Relaxed structures: R-3 MgTiO3(0001) on F-43m GaSb(111)A

3 cells of MgTiO3(0001) on 4 of GaSb(111)A, with [01-10] along [10-1]; the film is strained by −1.1% and −1.1% in the plane and +0.9% along its normal. The learned potential PET-MAD placed the film on the substrate, for up to three pairs of terminations. DFT then relaxed up to 6 Å on each side of the interface, with the rest of the substrate held and the rest of the film rigid, and the same atoms of each slab alone.

The interface (28 Ga, 24 Mg, 72 O, 28 Sb and 24 Ti atoms), relaxed in r2SCAN+rVV10:
176
Lattice="8.6404 0 0 -4.3202 7.4828 0 0 0 56" pbc="T T F"
Ga 6.496 1.234 7.025
Sb -2.151 6.231 8.141
Sb -0.083 2.436 8.408
Sb 4.427 2.434 8.402
Sb 2.173 6.338 8.408
Ga 2.172 3.735 8.982
Ga -2.151 3.876 9.329
Ga -4.188 7.411 9.33
Ga -0.111 7.408 9.327
Sb 2.162 3.74 11.796
Sb -2.159 3.747 11.969
Sb -4.312 7.479 11.968
Sb -0.005 7.479 11.967
Ga 2.16 1.247 12.803
Ga 6.48 1.247 12.803
Ga 0 4.989 12.803
Ga 4.32 4.989 12.803
Sb 2.16 1.247 15.448
Sb 6.48 1.247 15.448
Sb 0 4.989 15.448
Sb 4.32 4.989 15.448
Ga 0 2.494 16.33
Ga 4.32 2.494 16.33
Ga -2.16 6.236 16.33
Ga 2.16 6.236 16.33
Sb 0 2.494 18.976
Sb 4.32 2.494 18.976
Sb -2.16 6.236 18.976
Sb 2.16 6.236 18.976
Ga 0 0 19.858
Ga 4.32 0 19.858
Ga -2.16 3.741 19.858
Ga 2.16 3.741 19.858
Sb 0 0 22.503
Sb 4.32 0 22.503
Sb -2.16 3.741 22.503
Sb 2.16 3.741 22.503
Ga 2.16 1.247 23.385
Ga 6.48 1.247 23.385
Ga 0 4.989 23.385
Ga 4.32 4.989 23.385
Sb 2.105 1.24 26.024
Sb 6.525 1.212 26.028
Sb -0.019 4.998 26.041
Sb 4.316 5.04 26.023
Ga 4.321 2.495 26.669
Ga -0.014 2.536 26.994
Ga -2.149 6.242 26.993
Ga 2.127 6.207 26.991
Sb 4.336 2.49 29.298
Sb -0.046 2.336 29.641
Sb 2.327 6.26 29.638
Sb -2.333 6.397 29.638
Ga 4.371 0.065 30.257
Ga 2.202 3.637 30.261
Ga 6.38 3.787 30.261
Mg 8.617 0.009 31.467
Mg -0.011 4.992 31.607
O 4.322 0.613 32.272
O 2.667 3.428 32.271
O 5.934 3.458 32.272
O 7.098 0.804 32.517
O 1.437 0.926 32.518
O 4.377 5.77 32.518
O 0.037 3.276 32.56
O -1.524 5.807 32.558
O 1.449 5.894 32.56
Mg 4.309 2.499 32.886
Ti 2.803 0.024 33.271
Ti 7.202 2.437 33.274
Ti 2.916 5.039 33.276
Ti 1.346 2.533 33.739
Ti -2.822 5.045 33.736
Ti 1.434 7.4 33.736
O 2.923 1.639 34.479
O 5.741 1.731 34.479
O 4.255 4.126 34.479
O -0.099 1.814 34.698
O -1.586 4.014 34.694
O 1.621 4.12 34.694
O 2.782 6.509 34.697
O -2.724 6.656 34.696
O -0.076 6.843 34.693
Mg -0.013 4.993 35.536
Mg 8.627 0.004 35.578
Mg 4.306 2.498 35.67
Mg -1.448 2.523 36.155
Mg 2.842 4.985 36.156
Mg -1.434 7.47 36.154
O 7.263 0.682 37.074
O 1.256 0.846 37.073
O 4.4 0.979 37.075
O 2.943 3.177 37.074
O 5.576 3.34 37.073
O 0.08 3.473 37.075
O -1.377 5.671 37.074
O 1.256 5.835 37.073
O 4.4 5.967 37.075
Ti 5.747 0.004 37.9
Ti 1.427 2.498 37.9
Ti 5.747 4.993 37.9
Ti 8.627 0.004 38.499
Ti 4.307 2.499 38.499
Ti -0.013 4.993 38.499
O 5.652 1.524 39.325
O 0.158 1.658 39.324
O 2.789 1.82 39.324
O 1.332 4.018 39.325
O 4.478 4.152 39.324
O -1.531 4.314 39.324
O -2.989 6.512 39.325
O 0.158 6.647 39.324
O 2.789 6.808 39.324
Mg 2.866 0.004 40.23
Mg 7.187 2.499 40.23
Mg 2.866 4.993 40.23
Mg 5.747 0.004 40.813
Mg 1.427 2.498 40.813
Mg 5.747 4.993 40.813
O 1.503 0.682 41.718
O 4.136 0.846 41.717
O 7.28 0.979 41.718
O 5.823 3.177 41.718
O -0.184 3.34 41.717
O 2.96 3.473 41.718
O 1.503 5.671 41.718
O 4.136 5.835 41.717
O -1.36 5.967 41.718
Ti 8.627 0.004 42.544
Ti 4.307 2.498 42.544
Ti -0.014 4.993 42.544
Ti 2.867 0.004 43.143
Ti 7.187 2.499 43.143
Ti 2.867 4.993 43.143
O -0.108 1.524 43.969
O 3.038 1.658 43.968
O 5.669 1.82 43.968
O 4.212 4.018 43.969
O -1.282 4.152 43.968
O 1.349 4.314 43.968
O -0.109 6.512 43.969
O 3.038 6.647 43.968
O -2.972 6.808 43.968
Mg 5.746 0.005 44.902
Mg 1.426 2.499 44.902
Mg 5.746 4.994 44.902
Mg 8.627 0.005 45.436
Mg 4.306 2.499 45.436
Mg -0.014 4.993 45.436
O 4.369 0.717 46.394
O 7.053 0.841 46.393
O 1.498 0.95 46.394
O 0.049 3.211 46.394
O 2.733 3.336 46.393
O 5.818 3.444 46.394
O 4.369 5.706 46.394
O -1.587 5.83 46.393
O 1.498 5.938 46.394
Ti 2.866 0.003 47.27
Ti 7.187 2.497 47.27
Ti 2.866 4.991 47.27
Ti 5.747 0.003 47.769
Ti 1.427 2.497 47.769
Ti 5.747 4.991 47.769
O 2.737 1.532 48.615
O 5.93 1.62 48.614
O -0.065 1.846 48.613
O -1.584 4.026 48.615
O 1.61 4.114 48.614
O 4.255 4.34 48.613
O 2.737 6.521 48.615
O -2.71 6.609 48.614
O -0.065 6.834 48.613
Mg 8.628 0.003 49.001
Mg 4.308 2.497 49.001
Mg -0.012 4.991 49.001

The strained slab of R-3 MgTiO3(0001) alone (24 Mg, 72 O and 24 Ti atoms), relaxed in r2SCAN+rVV10:
120
Lattice="8.6404 0 0 -4.3202 7.4828 0 0 0 30.24" pbc="T T F"
Mg 8.63 0.002 6.697
Mg 4.309 2.496 6.696
Mg -0.011 4.991 6.698
O 4.36 0.651 7.022
O 7.006 0.881 7.023
O 1.562 0.969 7.023
O 0.039 3.145 7.023
O 2.686 3.375 7.022
O 5.883 3.463 7.022
O 4.36 5.639 7.023
O -1.635 5.87 7.023
O 1.563 5.957 7.023
Ti 2.87 0.003 7.872
Ti 7.189 2.497 7.872
Ti 2.869 4.99 7.872
Ti 5.75 0.002 8.361
Ti 1.428 2.496 8.361
Ti 5.749 4.992 8.361
O 2.8 1.552 9.244
O 5.883 1.661 9.244
O -0.074 1.782 9.244
O -1.521 4.046 9.244
O 1.562 4.155 9.244
O 4.246 4.277 9.244
O 2.799 6.54 9.244
O -2.758 6.65 9.244
O -0.074 6.771 9.244
Mg 8.629 0.002 10.205
Mg 4.309 2.497 10.204
Mg -0.011 4.991 10.204
Mg 2.869 0.003 10.747
Mg 7.19 2.497 10.747
Mg 2.869 4.991 10.747
O 7.266 0.681 11.673
O 1.259 0.845 11.673
O 4.403 0.977 11.674
O 2.946 3.175 11.673
O 5.579 3.339 11.673
O 0.083 3.472 11.674
O -1.374 5.67 11.673
O 1.259 5.833 11.673
O 4.403 5.966 11.674
Ti 5.75 0.002 12.499
Ti 1.429 2.497 12.499
Ti 5.749 4.991 12.499
Ti 8.63 0.003 13.099
Ti 4.31 2.497 13.099
Ti -0.011 4.991 13.099
O 5.655 1.522 13.924
O 0.16 1.657 13.923
O 2.792 1.818 13.923
O 1.334 4.016 13.924
O 4.481 4.151 13.923
O -1.529 4.312 13.923
O -2.986 6.511 13.924
O 0.16 6.645 13.923
O 2.792 6.807 13.923
Mg 2.869 0.003 14.829
Mg 7.189 2.497 14.829
Mg 2.869 4.991 14.829
Mg 5.75 0.002 15.412
Mg 1.429 2.497 15.412
Mg 5.75 4.991 15.412
O 1.506 0.681 16.317
O 4.139 0.845 16.317
O 7.283 0.977 16.318
O 5.826 3.175 16.317
O -0.181 3.339 16.317
O 2.963 3.472 16.318
O 1.506 5.67 16.317
O 4.139 5.833 16.317
O -1.357 5.966 16.318
Ti 8.63 0.002 17.143
Ti 4.309 2.497 17.143
Ti -0.011 4.991 17.143
Ti 2.87 0.003 17.743
Ti 7.19 2.497 17.743
Ti 2.87 4.991 17.743
O -0.106 1.522 18.568
O 3.041 1.657 18.567
O 5.672 1.818 18.567
O 4.215 4.016 18.568
O -1.28 4.151 18.567
O 1.352 4.312 18.567
O -0.106 6.511 18.568
O 3.041 6.645 18.567
O -2.969 6.807 18.567
Mg 5.749 0.003 19.502
Mg 1.429 2.498 19.502
Mg 5.749 4.992 19.502
Mg 8.629 0.003 20.035
Mg 4.309 2.497 20.035
Mg -0.011 4.991 20.035
O 4.372 0.716 20.994
O 7.056 0.84 20.992
O 1.501 0.948 20.994
O 0.052 3.21 20.994
O 2.736 3.334 20.992
O 5.821 3.442 20.994
O 4.372 5.704 20.994
O -1.584 5.828 20.992
O 1.501 5.937 20.994
Ti 2.869 0.001 21.869
Ti 7.19 2.495 21.869
Ti 2.869 4.99 21.869
Ti 5.75 0.001 22.369
Ti 1.43 2.496 22.369
Ti 5.75 4.99 22.369
O 2.739 1.53 23.214
O 5.933 1.619 23.213
O -0.062 1.844 23.213
O -1.581 4.025 23.214
O 1.613 4.113 23.213
O 4.258 4.339 23.213
O 2.739 6.519 23.214
O -2.707 6.607 23.213
O -0.062 6.833 23.213
Mg 8.631 0.001 23.6
Mg 4.311 2.495 23.6
Mg -0.009 4.989 23.6

The interface (28 Ga, 24 Mg, 72 O, 28 Sb and 24 Ti atoms), relaxed in r2SCAN+rVV10:
176
Lattice="8.6404 0 0 -4.3202 7.4828 0 0 0 56" pbc="T T F"
Sb 4.328 2.41 6.603
Sb -2.087 6.268 6.609
Sb 2.109 6.266 6.613
Ga 2.681 4.026 7.831
Ga 5.975 4.029 7.831
Ga 4.331 6.895 7.833
Ga 0.008 7.478 7.805
Sb 0.008 0.006 10.425
Sb -2.148 3.733 10.426
Sb 2.162 3.735 10.427
Sb 0.007 7.478 10.453
Ga 2.177 1.242 11.32
Ga 6.477 1.24 11.32
Ga 0.006 4.994 11.32
Ga 4.328 4.988 11.335
Sb 2.16 1.247 13.978
Sb 6.48 1.247 13.978
Sb 0 4.989 13.978
Sb 4.32 4.989 13.978
Ga 0 2.494 14.859
Ga 4.32 2.494 14.859
Ga -2.16 6.236 14.859
Ga 2.16 6.236 14.859
Sb 0 2.494 17.505
Sb 4.32 2.494 17.505
Sb -2.16 6.236 17.505
Sb 2.16 6.236 17.505
Ga 0 0 18.387
Ga 4.32 0 18.387
Ga -2.16 3.741 18.387
Ga 2.16 3.741 18.387
Sb 0 0 21.032
Sb 4.32 0 21.032
Sb -2.16 3.741 21.032
Sb 2.16 3.741 21.032
Ga 2.16 1.247 21.914
Ga 6.48 1.247 21.914
Ga 0 4.989 21.914
Ga 4.32 4.989 21.914
Sb 2.16 1.247 24.56
Sb 6.48 1.247 24.56
Sb 0 4.989 24.56
Sb 4.32 4.989 24.56
Ga 2.164 6.237 25.31
Ga 4.315 2.502 25.418
Ga -2.156 6.244 25.497
Ga 0.005 2.48 25.554
Sb 1.728 6.326 27.865
Sb 4.187 2.524 28.046
Sb -2.117 6.365 28.211
Sb 0.002 2.344 28.331
Ga 6.429 3.77 28.43
Ga 4.057 7.11 28.875
Ga 2.132 3.9 29.01
Ga 4.292 0.206 29.559
Sb 2.367 5.819 30.917
Mg 4.952 1.079 32.128
Mg 0.713 3.539 32.204
Mg -3.538 6.136 32.205
O 2.252 4.606 32.747
O 0.732 1.738 32.775
O 3.421 2.009 32.823
O 6.535 2.008 32.796
O 5.07 4.314 32.806
O -0.852 4.466 32.799
O -2.005 7.06 32.807
O 3.45 6.903 32.869
O 0.795 6.82 32.952
Ti 7.893 1.119 33.648
Ti 3.63 3.589 33.683
Ti -0.721 6.09 33.683
Ti 2.149 1.103 34.136
Ti 6.48 3.606 34.086
Ti 2.137 6.126 34.277
O 0.645 0.414 35.028
O -0.824 2.641 35.004
O 2.272 2.783 35.003
O 4.96 2.917 35.012
O -2.018 5.237 35.023
O 3.482 0.16 35.06
O 6.624 0.276 35.097
O 3.502 5.13 35.069
O 0.639 5.384 35.087
Mg 5.013 1.126 35.975
Mg 0.692 3.586 35.978
Mg 5.038 6.098 35.967
Mg 7.907 1.108 36.544
Mg 3.576 3.612 36.548
Mg -0.738 6.098 36.553
O 3.658 1.789 37.46
O 6.291 1.953 37.46
O 0.795 2.086 37.461
O -0.662 4.284 37.46
O 1.971 4.447 37.46
O 5.115 4.58 37.461
O 3.658 6.778 37.46
O -2.349 6.941 37.46
O 0.795 7.074 37.461
Ti 2.142 1.111 38.286
Ti 6.462 3.605 38.286
Ti 2.142 6.099 38.286
Ti 5.022 1.111 38.886
Ti 0.702 3.605 38.886
Ti 5.022 6.1 38.886
O 6.367 0.136 39.711
O 0.873 0.271 39.71
O 3.504 0.432 39.71
O 2.047 2.631 39.711
O 5.193 2.765 39.71
O -0.816 2.926 39.71
O -2.274 5.125 39.711
O 0.873 5.259 39.71
O 3.504 5.421 39.71
Mg 7.902 1.111 40.616
Mg 3.581 3.606 40.616
Mg -0.739 6.1 40.616
Mg 2.142 1.111 41.199
Mg 6.462 3.605 41.199
Mg 2.142 6.099 41.199
O 6.538 1.789 42.104
O 0.531 1.953 42.104
O 3.675 2.086 42.105
O 2.218 4.284 42.104
O 4.851 4.447 42.104
O -0.645 4.58 42.105
O -2.102 6.778 42.104
O 0.531 6.941 42.104
O 3.675 7.074 42.105
Ti 5.022 1.111 42.93
Ti 0.701 3.605 42.93
Ti 5.022 6.099 42.93
Ti 7.902 1.111 43.53
Ti 3.582 3.605 43.53
Ti -0.738 6.1 43.53
O 0.607 0.136 44.355
O 3.753 0.271 44.354
O 6.384 0.432 44.354
O 4.927 2.631 44.355
O -0.567 2.765 44.354
O 2.064 2.926 44.354
O 0.607 5.125 44.355
O 3.753 5.259 44.354
O -2.256 5.421 44.354
Mg 2.141 1.112 45.289
Mg 6.461 3.606 45.289
Mg 2.141 6.1 45.289
Mg 5.021 1.111 45.822
Mg 0.701 3.606 45.822
Mg 5.021 6.1 45.822
O 0.764 1.824 46.781
O 3.448 1.948 46.779
O 6.533 2.056 46.781
O 5.084 4.318 46.781
O -0.872 4.442 46.779
O 2.213 4.551 46.781
O 0.764 6.812 46.781
O 3.448 6.937 46.779
O -2.107 7.045 46.781
Ti 7.902 1.109 47.656
Ti 3.582 3.604 47.656
Ti -0.739 6.098 47.656
Ti 2.142 1.11 48.156
Ti 6.462 3.604 48.156
Ti 2.142 6.098 48.156
O 3.452 0.145 49.001
O 6.645 0.233 49
O 0.65 0.458 49
O -0.869 2.639 49.001
O 2.325 2.727 49
O 4.971 2.953 49
O 3.452 5.133 49.001
O -1.995 5.221 49
O 0.65 5.447 49
Mg 5.023 1.109 49.387
Mg 0.703 3.604 49.387
Mg 5.023 6.098 49.387
